Relaxed structures from a DFT study of these cases, among others:
- the reaction Mg* + F* + HCl(g) → MgCl* + HF(g) at a top Mg atom (originally bonded to 5 F) on MgF2(110)
- the reaction MgCl* + F* → Mg vacancy + MgFCl(g) at a top Mg atom (originally bonded to 5 F) on MgF2(110)
- the reaction Mg* + 2 F* → Mg vacancy + MgF2(g) at a top Mg atom (originally bonded to 5 F) on MgF2(110)
- the reaction Mg* + 2 F* + HCl(g) → Mg vacancy + MgFCl(g) + HF(g) at a top Mg atom (originally bonded to 5 F) on MgF2(110)
- the vacancy left by removing a top Mg atom (originally bonded to 5 F) and 2 F on MgF2(110)
- the etch reaction MgF2(s) + HCl(g) → MgFCl(g) + HF(g) of bulk MgF2 (P42/mnm)
- the reaction Mg* + F* + SiCl4(g) → MgCl* + SiFCl3(g) at a top Mg atom (originally bonded to 5 F) on MgF2(110)
- the reaction Mg* + 2 F* + SiCl4(g) → Mg vacancy + MgFCl(g) + SiFCl3(g) at a top Mg atom (originally bonded to 5 F) on MgF2(110)

They can include metastable forms and reference structures, such as a clean host or a free molecule. Learned potentials proposed many of the starting structures, and made any amorphous part.

A slab (1 Cl, 95 F and 48 Mg atoms), relaxed in r2SCAN+rVV10 with the first 40 atoms held:
144
Lattice="13.0206 0 0 6.5103 12.1487 0 0 0 30" pbc="T T F"
F 0.002 -0.001 6
F 6.512 -0.001 6
F 6.512 3.036 6
F 13.023 3.036 6
F 6.512 6.074 6
F 13.022 6.073 6
F 6.512 9.111 6
F 13.022 9.111 6
Mg 6.51 1.518 7.135
Mg 13.02 1.518 7.135
Mg 6.51 4.555 7.135
Mg 13.02 4.555 7.135
Mg 6.51 7.592 7.135
Mg 13.02 7.592 7.135
Mg 6.51 10.629 7.135
Mg 13.02 10.629 7.135
F 2.028 1.517 7.167
F 4.482 1.518 7.162
F 8.538 1.517 7.167
F 10.992 1.518 7.162
F 4.481 4.555 7.162
F 8.538 4.554 7.167
F 10.992 4.554 7.162
F 15.048 4.555 7.167
F 4.481 7.592 7.163
F 8.538 7.591 7.167
F 10.992 7.591 7.162
F 15.048 7.592 7.167
F 8.538 10.629 7.167
F 10.992 10.629 7.162
F 15.048 10.629 7.167
F 17.503 10.629 7.162
Mg 3.255 -0.001 7.346
Mg 9.765 -0.001 7.346
Mg 3.255 3.036 7.346
Mg 9.765 3.036 7.346
Mg 3.255 6.074 7.346
Mg 9.765 6.073 7.346
Mg 9.765 9.11 7.346
Mg 16.275 9.111 7.346
F 6.497 3.037 8.545
F 6.493 6.075 8.548
F 13.004 9.11 8.548
F 13.008 12.147 8.545
F 13.01 0 8.558
F 13.011 3.035 8.558
F 13.006 6.07 8.55
F 6.495 9.115 8.55
F 3.288 0.004 9.269
F 9.803 0 9.257
F 3.288 3.031 9.269
F 9.803 3.036 9.257
F 3.281 6.067 9.257
F 9.803 6.072 9.255
F 9.791 9.117 9.257
F 16.313 9.112 9.255
Mg 0.03 0.005 10.549
F 1.322 1.517 10.499
F 7.826 1.518 10.478
Mg 9.781 1.518 10.531
Mg 6.539 3.041 10.519
Mg 13.051 3.031 10.549
Mg 3.262 4.552 10.539
F 7.825 4.566 10.474
Mg 9.78 4.556 10.529
F 14.329 4.556 10.505
Mg 6.525 6.077 10.53
Mg 13.034 6.071 10.532
F 7.818 7.596 10.487
Mg 9.773 7.593 10.522
F 14.329 7.588 10.487
Mg 16.283 7.591 10.522
Mg 6.524 9.113 10.532
Mg 13.035 9.108 10.53
F 7.819 10.629 10.505
Mg 9.773 10.632 10.54
F 14.335 10.618 10.473
Mg 16.29 10.628 10.529
Mg 13.049 12.143 10.519
Mg 3.278 1.518 10.563
F 5.236 1.518 10.575
F 11.741 1.518 10.591
F 11.739 4.542 10.585
F 5.223 4.551 10.574
F 5.222 7.594 10.563
F 11.732 7.59 10.563
F 11.734 10.633 10.574
F 18.25 10.642 10.585
F 3.199 3.047 11.836
F 9.718 3.04 11.798
F 9.732 6.079 11.796
F 16.254 6.083 11.799
F 9.743 9.101 11.798
F 16.242 9.105 11.796
F 9.711 12.137 11.837
F 16.228 12.144 11.798
F 6.662 3.069 12.491
F 6.604 6.087 12.511
F 13.103 6.071 12.513
F 6.593 9.113 12.513
F 13.116 9.097 12.511
F 13.171 12.115 12.491
F 0.14 0.042 12.552
F 13.161 2.994 12.551
F 4.598 1.519 13.509
F 10.981 1.518 13.745
Mg 9.792 3.049 13.708
Mg 3.452 3.099 13.749
Mg 9.791 6.074 13.707
Mg 16.284 6.098 13.708
Mg 9.772 9.086 13.708
Mg 16.301 9.11 13.707
Mg 9.967 12.086 13.75
Mg 16.304 12.135 13.708
F 11.024 4.576 13.757
F 4.567 4.654 13.806
F 11.077 10.528 13.804
F 17.535 10.607 13.757
Mg 6.561 1.518 13.861
Mg 6.57 4.577 13.923
Mg 13.061 4.551 13.924
F 4.514 7.6 13.859
Mg 6.538 7.598 13.932
F 8.565 7.579 13.937
F 11.025 7.584 13.858
Mg 13.049 7.586 13.932
F 15.076 7.604 13.939
Mg 6.551 10.633 13.924
Mg 13.08 10.607 13.922
F 8.567 1.517 13.993
Mg 12.927 1.517 13.992
F 8.58 4.551 13.994
F 15.113 4.552 13.953
F 8.603 10.633 13.953
F 15.09 10.634 13.995
F 6.36 0.01 15.005
Cl 2.238 1.517 15.047
F 6.365 3.025 15.006
F 12.746 3.07 15.068
F 6.533 6.083 15.071
F 13.024 6.065 15.061
F 6.515 9.119 15.061
F 13.044 9.101 15.071
F 19.255 12.114 15.069

A slab (1 Cl, 95 F and 48 Mg atoms), relaxed in r2SCAN+rVV10 with the first 40 atoms held:
144
Lattice="13.0206 0 0 6.5103 12.1487 0 0 0 30" pbc="T T F"
F 0.002 -0.001 6
F 6.512 -0.001 6
F 6.512 3.036 6
F 13.023 3.036 6
F 6.512 6.074 6
F 13.022 6.073 6
F 6.512 9.111 6
F 13.022 9.111 6
Mg 6.51 1.518 7.135
Mg 13.02 1.518 7.135
Mg 6.51 4.555 7.135
Mg 13.02 4.555 7.135
Mg 6.51 7.592 7.135
Mg 13.02 7.592 7.135
Mg 6.51 10.629 7.135
Mg 13.02 10.629 7.135
F 2.028 1.517 7.167
F 4.482 1.518 7.162
F 8.538 1.517 7.167
F 10.992 1.518 7.162
F 4.481 4.555 7.162
F 8.538 4.554 7.167
F 10.992 4.554 7.162
F 15.048 4.555 7.167
F 4.481 7.592 7.163
F 8.538 7.591 7.167
F 10.992 7.591 7.162
F 15.048 7.592 7.167
F 8.538 10.629 7.167
F 10.992 10.629 7.162
F 15.048 10.629 7.167
F 17.503 10.629 7.162
Mg 3.255 -0.001 7.346
Mg 9.765 -0.001 7.346
Mg 3.255 3.036 7.346
Mg 9.765 3.036 7.346
Mg 3.255 6.074 7.346
Mg 9.765 6.073 7.346
Mg 9.765 9.11 7.346
Mg 16.275 9.111 7.346
F 6.513 3.038 8.544
F 13.011 3.051 8.527
F 6.513 6.076 8.544
F 6.51 9.113 8.546
F 13.021 9.1 8.534
F 6.511 12.139 8.545
F 13.023 12.143 8.545
F 13.016 6.077 8.555
F 3.254 0.003 9.26
F 9.789 3.043 9.261
F 3.235 3.065 9.281
F 9.801 6.076 9.261
F 16.242 6.051 9.282
F 9.788 9.113 9.262
F 16.255 9.1 9.263
F 16.272 12.137 9.258
Mg 6.511 0.017 10.531
F 1.291 1.492 10.496
Mg 3.257 1.528 10.548
F 5.218 1.52 10.517
F 7.819 1.518 10.508
Mg 9.765 1.511 10.53
F 11.713 1.486 10.469
Mg 6.51 3.042 10.525
Mg 13.02 2.998 10.463
F 5.219 4.561 10.544
F 7.822 4.561 10.508
Mg 9.767 4.554 10.534
Mg 6.511 6.077 10.521
Mg 13.024 6.079 10.515
F 5.215 7.598 10.519
F 7.823 7.601 10.503
Mg 9.768 7.6 10.528
Mg 16.276 7.581 10.546
Mg 6.511 9.104 10.528
Mg 13.019 9.144 10.477
F 7.812 10.616 10.535
Mg 9.766 10.638 10.536
F 11.721 10.645 10.504
F 14.318 10.645 10.513
Mg 16.275 10.625 10.536
F 18.229 10.616 10.531
Mg 6.509 12.13 10.531
F 11.736 4.564 10.58
F 14.285 4.555 10.595
F 11.736 7.598 10.571
F 14.291 7.6 10.585
Mg 3.255 4.55 10.678
F 9.796 3.035 11.815
F 9.786 6.084 11.805
F 9.794 9.107 11.823
F 16.244 9.115 11.817
F 9.768 12.138 11.812
F 16.278 12.145 11.813
F 3.237 2.954 11.856
F 16.265 6.156 11.851
F 12.893 2.867 12.41
F 6.509 0.012 12.522
F 6.614 3.006 12.486
F 6.619 6.121 12.482
F 6.511 9.106 12.512
F 12.998 9.229 12.453
F 19.513 12.124 12.523
F 12.914 6.123 12.65
F 4.572 4.541 13.448
F 14.904 4.564 13.381
Mg 13.007 4.376 13.586
Mg 3.246 0.051 13.726
Mg 9.76 3.023 13.731
Mg 9.723 6.085 13.707
Mg 13.018 7.775 13.7
Mg 9.764 9.142 13.739
Mg 16.262 9.063 13.732
Mg 16.269 12.125 13.73
F 2 1.535 13.928
F 4.477 1.541 13.934
F 8.543 1.5 13.905
F 10.988 1.506 13.945
Mg 6.496 1.552 13.935
Mg 3.239 3.132 13.899
F 8.565 4.548 13.886
Mg 6.499 4.559 13.865
F 11.034 4.606 13.916
Mg 3.273 5.972 13.866
F 14.964 7.546 13.937
F 4.456 7.577 13.922
Mg 6.492 7.587 13.921
F 8.563 7.624 13.916
Mg 6.501 10.609 13.936
F 15.032 10.599 13.916
F 17.485 10.598 13.911
F 8.538 10.654 13.9
F 10.994 10.654 13.918
Mg 13.02 1.465 13.956
F 11.035 7.568 13.959
Mg 13.014 10.703 13.952
F 6.535 3.077 15.037
F 13.013 3.106 14.954
F 6.532 6.058 15.019
F 12.991 9.101 15.017
F 6.528 0.04 15.092
F 6.528 9.096 15.065
F 19.504 12.114 15.091
Cl 3.093 4.643 15.908

A molecule (1 Cl, 1 F and 1 Mg atoms), relaxed in r2SCAN+rVV10:
3
pbc="F F F"
Mg 0.032 -0.005 -0.139
F 0.423 -0.063 -1.835
Cl -0.455 0.067 1.975
